Relaxed structures: P-3m1 SrZn2P2(10-11) on Pm-3m SrTiO3(100)

2 cells of SrZn2P2(10-11) on 4 of SrTiO3(100), with [1-210] along [010]; the film is strained by −1.3% and −4.1% in the plane and +1.2% along its normal. The learned potential PET-MAD placed the film on the substrate, for up to three pairs of terminations. DFT then relaxed up to 6 Å on each side of the interface, with the rest of the substrate held and the rest of the film rigid, and the same atoms of each slab alone.

The interface (60 O, 28 P, 34 Sr, 20 Ti and 28 Zn atoms), relaxed in r2SCAN+rVV10:
170
Lattice="3.902 0 0 0 15.6079 0 0 0 53.76" pbc="T T F"
O 1.948 1.948 7.028
O 1.948 5.85 7.028
O 1.948 9.752 7.028
O 1.948 13.654 7.028
Sr 0.004 0.002 7.237
Sr 0.004 3.904 7.237
Sr 0.004 7.806 7.237
Sr 0.004 11.708 7.237
Ti 1.952 1.952 8.929
Ti 1.952 5.854 8.929
Ti 1.952 9.756 8.929
Ti 1.952 13.658 8.929
O 3.901 1.949 8.975
O 1.95 3.9 8.973
O 3.901 5.851 8.975
O 1.95 7.802 8.973
O 3.901 9.753 8.975
O 1.95 11.704 8.973
O 3.901 13.655 8.975
O 1.95 15.606 8.973
O 1.95 1.949 10.94
O 1.95 5.851 10.94
O 1.95 9.753 10.94
O 1.95 13.655 10.94
Sr 0.002 0.001 10.982
Sr 0.002 3.903 10.982
Sr 0.002 7.805 10.982
Sr 0.002 11.707 10.982
O 1.951 0 12.875
O 0 1.951 12.875
Ti 1.951 1.951 12.875
O 1.951 3.902 12.875
O 0 5.853 12.875
Ti 1.951 5.853 12.875
O 1.951 7.804 12.875
O 0 9.755 12.875
Ti 1.951 9.755 12.875
O 1.951 11.706 12.875
O 0 13.657 12.875
Ti 1.951 13.657 12.875
Sr 0 0 14.826
O 1.951 1.951 14.826
Sr 0 3.902 14.826
O 1.951 5.853 14.826
Sr 0 7.804 14.826
O 1.951 9.755 14.826
Sr 0 11.706 14.826
O 1.951 13.657 14.826
O 1.951 0 16.777
O 0 1.951 16.777
Ti 1.951 1.951 16.777
O 1.951 3.902 16.777
O 0 5.853 16.777
Ti 1.951 5.853 16.777
O 1.951 7.804 16.777
O 0 9.755 16.777
Ti 1.951 9.755 16.777
O 1.951 11.706 16.777
O 0 13.657 16.777
Ti 1.951 13.657 16.777
Sr 0 0 18.728
O 1.951 1.951 18.728
Sr 0 3.902 18.728
O 1.951 5.853 18.728
Sr 0 7.804 18.728
O 1.951 9.755 18.728
Sr 0 11.706 18.728
O 1.951 13.657 18.728
O 0.046 1.95 20.681
Ti 1.96 1.959 20.674
O 1.96 3.891 20.707
O 3.865 5.841 20.656
Ti 1.915 5.874 20.66
O 1.928 7.801 20.654
Ti 1.931 9.762 20.674
O 3.861 9.754 20.679
O 1.95 11.694 20.708
O 0.043 13.645 20.657
Ti 1.971 13.678 20.66
O 1.982 15.605 20.655
Sr 0.115 0.037 22.648
Sr 3.864 3.921 22.609
O 1.816 5.88 22.604
Sr 3.78 7.841 22.648
Sr 0.032 11.722 22.61
O 2.09 13.685 22.604
O 2.102 1.88 22.65
O 1.801 9.683 22.65
O 3.73 5.912 24.43
O 0.173 13.716 24.433
O 2.06 3.888 24.494
Ti 1.674 5.889 24.504
O 1.842 11.69 24.491
Ti 2.224 13.693 24.504
O 0.217 1.851 24.596
Ti 2.051 2.027 24.579
O 3.684 9.655 24.596
Ti 1.849 9.83 24.579
O 1.763 7.758 24.707
O 2.14 15.563 24.707
Zn 3.127 4.255 26.521
Zn 0.768 12.06 26.52
Sr 3.385 7.729 26.587
Sr 0.51 15.533 26.582
P 1.216 5.434 27.116
P 2.679 13.238 27.115
P 2.627 2.091 27.327
P 1.27 9.896 27.327
Zn 0.807 3.172 28.253
Zn 3.089 10.977 28.253
Zn 1.079 5.904 29.443
Zn 2.818 13.709 29.443
P 3.019 6.999 30.142
P 0.878 14.803 30.142
Sr 2.834 1.39 30.323
Sr 1.062 9.194 30.324
P 0.893 3.656 30.584
P 3.003 11.46 30.584
Zn 2.878 4.821 31.331
Zn 1.018 12.626 31.331
Zn 2.924 7.394 32.55
Zn 0.973 15.198 32.55
P 2.925 0.746 33.323
P 0.974 8.55 33.323
Sr 0.973 2.982 33.535
Sr 2.924 10.786 33.535
P 2.922 5.221 33.749
P 0.971 13.025 33.749
Zn 0.971 6.376 34.521
Zn 2.921 14.18 34.521
Zn 2.924 1.139 35.742
Zn 0.973 8.943 35.742
P 0.974 2.295 36.515
P 2.925 10.099 36.515
Sr 2.924 4.531 36.727
Sr 0.973 12.335 36.727
P 0.971 6.77 36.941
P 2.922 14.574 36.941
Zn 0.971 0.121 37.713
Zn 2.921 7.925 37.713
Zn 0.973 2.688 38.934
Zn 2.924 10.492 38.934
P 2.925 3.845 39.707
P 0.974 11.648 39.707
Sr 0.973 6.08 39.918
Sr 2.924 13.884 39.918
P 0.971 0.515 40.133
P 2.922 8.319 40.133
Zn 2.921 1.67 40.905
Zn 0.971 9.474 40.905
Zn 2.924 4.237 42.126
Zn 0.973 12.041 42.126
P 0.972 5.399 42.855
P 2.923 13.203 42.855
Sr 2.922 7.648 43.078
Sr 0.971 15.453 43.078
P 2.922 2.075 43.342
P 0.971 9.879 43.342
Zn 0.972 3.24 44.099
Zn 2.923 11.044 44.099
Zn 0.972 5.952 45.189
Zn 2.923 13.756 45.189
P 2.922 7.015 46.092
P 0.971 14.819 46.092
Sr 2.922 1.412 46.352
Sr 0.971 9.216 46.352
P 0.972 3.623 46.539
P 2.923 11.427 46.539
Zn 2.923 4.808 46.743
Zn 0.972 12.612 46.743

The strained slab of P-3m1 SrZn2P2(10-11) alone (28 P, 14 Sr and 28 Zn atoms), relaxed in r2SCAN+rVV10:
70
Lattice="3.902 0 0 0 15.6079 0 0 0 33.6" pbc="T T F"
Zn 2.922 4.249 6.796
Zn 0.971 12.053 6.796
P 0.971 5.433 6.976
P 2.922 13.237 6.976
Sr 2.922 7.629 7.16
Sr 0.971 15.433 7.16
P 2.921 2.039 7.431
P 0.971 9.844 7.431
Zn 0.971 3.085 8.328
Zn 2.921 10.889 8.328
Zn 0.971 5.819 9.412
Zn 2.922 13.623 9.412
P 2.922 6.956 10.187
P 0.971 14.76 10.187
Sr 2.922 1.384 10.44
Sr 0.971 9.188 10.44
P 0.971 3.652 10.661
P 2.922 11.456 10.661
Zn 2.922 4.792 11.41
Zn 0.971 12.596 11.41
Zn 2.924 7.371 12.624
Zn 0.973 15.175 12.624
P 2.924 0.724 13.396
P 0.973 8.528 13.396
Sr 0.972 2.959 13.608
Sr 2.923 10.763 13.608
P 2.921 5.198 13.822
P 0.971 13.002 13.822
Zn 0.97 6.353 14.594
Zn 2.921 14.157 14.594
Zn 2.924 1.116 15.815
Zn 0.973 8.92 15.815
P 0.973 2.273 16.588
P 2.924 10.077 16.588
Sr 2.923 4.508 16.8
Sr 0.972 12.312 16.8
P 0.971 6.747 17.014
P 2.921 14.551 17.014
Zn 0.97 0.098 17.786
Zn 2.921 7.902 17.786
Zn 0.973 2.666 19.007
Zn 2.924 10.469 19.007
P 2.924 3.822 19.78
P 0.973 11.626 19.78
Sr 0.972 6.058 19.991
Sr 2.923 13.861 19.991
P 0.971 0.492 20.206
P 2.921 8.296 20.206
Zn 2.921 1.647 20.978
Zn 0.97 9.451 20.978
Zn 2.924 4.215 22.199
Zn 0.973 12.018 22.199
P 0.971 5.376 22.928
P 2.922 13.18 22.928
Sr 2.921 7.626 23.151
Sr 0.97 15.43 23.151
P 2.921 2.053 23.415
P 0.97 9.857 23.415
Zn 0.971 3.217 24.173
Zn 2.922 11.021 24.173
Zn 0.972 5.93 25.262
Zn 2.922 13.734 25.262
P 2.921 6.992 26.165
P 0.97 14.796 26.165
Sr 2.921 1.39 26.425
Sr 0.97 9.194 26.425
P 0.971 3.6 26.613
P 2.922 11.404 26.613
Zn 2.922 4.785 26.816
Zn 0.971 12.589 26.816

The interface (60 O, 28 P, 34 Sr, 20 Ti and 28 Zn atoms), relaxed in r2SCAN+rVV10:
170
Lattice="3.902 0 0 0 15.6079 0 0 0 53.76" pbc="T T F"
O 1.989 0.035 6.95
Ti 1.89 1.905 7.044
O 0.046 1.979 6.956
O 1.989 3.937 6.95
Ti 1.89 5.806 7.044
O 0.046 5.881 6.956
O 1.989 7.839 6.95
Ti 1.89 9.708 7.044
O 0.046 9.783 6.956
O 1.989 11.741 6.95
Ti 1.89 13.61 7.044
O 0.046 13.685 6.956
Sr 3.867 3.886 8.784
Sr 3.867 7.787 8.784
Sr 3.867 11.69 8.784
Sr 3.867 15.591 8.784
O 1.97 1.957 8.884
O 1.97 5.859 8.884
O 1.97 9.761 8.884
O 1.97 13.663 8.884
O 1.979 0.001 10.835
O 0.022 1.952 10.835
O 1.979 3.902 10.835
O 0.022 5.854 10.835
O 1.979 7.804 10.835
O 0.022 9.756 10.835
O 1.979 11.707 10.835
O 0.022 13.658 10.835
Ti 1.908 1.948 10.852
Ti 1.908 5.85 10.852
Ti 1.908 9.752 10.852
Ti 1.908 13.654 10.852
Sr 0 0 12.774
O 1.951 1.951 12.774
Sr 0 3.902 12.774
O 1.951 5.853 12.774
Sr 0 7.804 12.774
O 1.951 9.755 12.774
Sr 0 11.706 12.774
O 1.951 13.657 12.774
O 1.951 0 14.725
O 0 1.951 14.725
Ti 1.951 1.951 14.725
O 1.951 3.902 14.725
O 0 5.853 14.725
Ti 1.951 5.853 14.725
O 1.951 7.804 14.725
O 0 9.755 14.725
Ti 1.951 9.755 14.725
O 1.951 11.706 14.725
O 0 13.657 14.725
Ti 1.951 13.657 14.725
Sr 0 0 16.676
O 1.951 1.951 16.676
Sr 0 3.902 16.676
O 1.951 5.853 16.676
Sr 0 7.804 16.676
O 1.951 9.755 16.676
Sr 0 11.706 16.676
O 1.951 13.657 16.676
O 1.951 0 18.627
O 0 1.951 18.627
Ti 1.951 1.951 18.627
O 1.951 3.902 18.627
O 0 5.853 18.627
Ti 1.951 5.853 18.627
O 1.951 7.804 18.627
O 0 9.755 18.627
Ti 1.951 9.755 18.627
O 1.951 11.706 18.627
O 0 13.657 18.627
Ti 1.951 13.657 18.627
Sr 3.878 3.923 20.531
Sr 3.9 7.79 20.538
Sr 0.021 11.727 20.531
Sr 0 15.594 20.538
O 1.903 1.932 20.569
O 1.909 5.865 20.57
O 2.001 9.736 20.569
O 1.994 13.669 20.57
O 1.95 -0.001 22.549
O 3.835 1.946 22.5
Ti 1.897 1.954 22.524
O 1.898 3.902 22.482
O 3.84 5.868 22.527
O 1.955 7.802 22.549
O 0.069 9.75 22.5
Ti 1.999 9.758 22.524
O 2.006 11.706 22.482
O 0.065 13.672 22.528
Ti 1.893 5.874 22.585
Ti 2.004 13.678 22.585
Sr 3.773 3.901 24.212
Sr 0.126 11.705 24.212
Sr 0 0.039 24.347
Sr 3.896 7.841 24.346
O 1.785 1.962 24.463
O 1.787 5.807 24.51
O 2.12 9.766 24.463
O 2.118 13.611 24.509
Zn 1.35 2.196 26.478
Zn 2.555 9.999 26.478
P 3.248 3.374 27.139
Sr 1.264 5.613 27.128
P 0.657 11.178 27.138
Sr 2.641 13.417 27.128
P 0.858 0.064 27.44
P 3.048 7.868 27.44
Zn 2.884 1.146 28.349
Zn 1.022 8.95 28.349
Zn 3.053 3.829 29.507
Zn 0.853 11.633 29.507
P 1.079 4.965 30.24
P 2.827 12.769 30.24
Sr 2.99 7.191 30.455
Sr 0.916 14.995 30.455
P 2.889 1.641 30.698
P 1.017 9.445 30.698
Zn 0.958 2.791 31.453
Zn 2.948 10.595 31.453
Zn 0.978 5.373 32.664
Zn 2.929 13.177 32.664
P 2.93 6.53 33.437
P 0.979 14.334 33.437
Sr 2.928 0.961 33.649
Sr 0.977 8.765 33.649
P 0.976 3.2 33.863
P 2.927 11.004 33.863
Zn 2.926 4.355 34.635
Zn 0.975 12.159 34.635
Zn 2.929 6.922 35.856
Zn 0.978 14.726 35.856
P 2.93 0.275 36.629
P 0.979 8.079 36.629
Sr 0.977 2.51 36.84
Sr 2.928 10.314 36.84
P 2.927 4.749 37.055
P 0.976 12.553 37.055
Zn 0.975 5.904 37.827
Zn 2.926 13.708 37.827
Zn 2.929 0.667 39.048
Zn 0.978 8.471 39.048
P 0.979 1.824 39.821
P 2.93 9.628 39.821
Sr 2.928 4.059 40.032
Sr 0.977 11.864 40.032
P 0.976 6.298 40.246
P 2.927 14.102 40.246
Zn 2.926 7.453 41.019
Zn 0.975 15.257 41.019
Zn 0.978 2.216 42.24
Zn 2.929 10.021 42.24
P 2.928 3.378 42.969
P 0.977 11.182 42.969
Sr 0.976 5.628 43.191
Sr 2.927 13.432 43.191
P 0.976 0.055 43.456
P 2.927 7.859 43.456
Zn 2.928 1.219 44.214
Zn 0.977 9.023 44.214
Zn 2.928 3.932 45.303
Zn 0.977 11.736 45.303
P 0.976 4.995 46.206
P 2.927 12.799 46.206
Sr 2.927 7.196 46.466
Sr 0.976 14.999 46.466
P 2.928 1.602 46.654
P 0.977 9.406 46.654
Zn 0.977 2.788 46.857
Zn 2.928 10.591 46.857
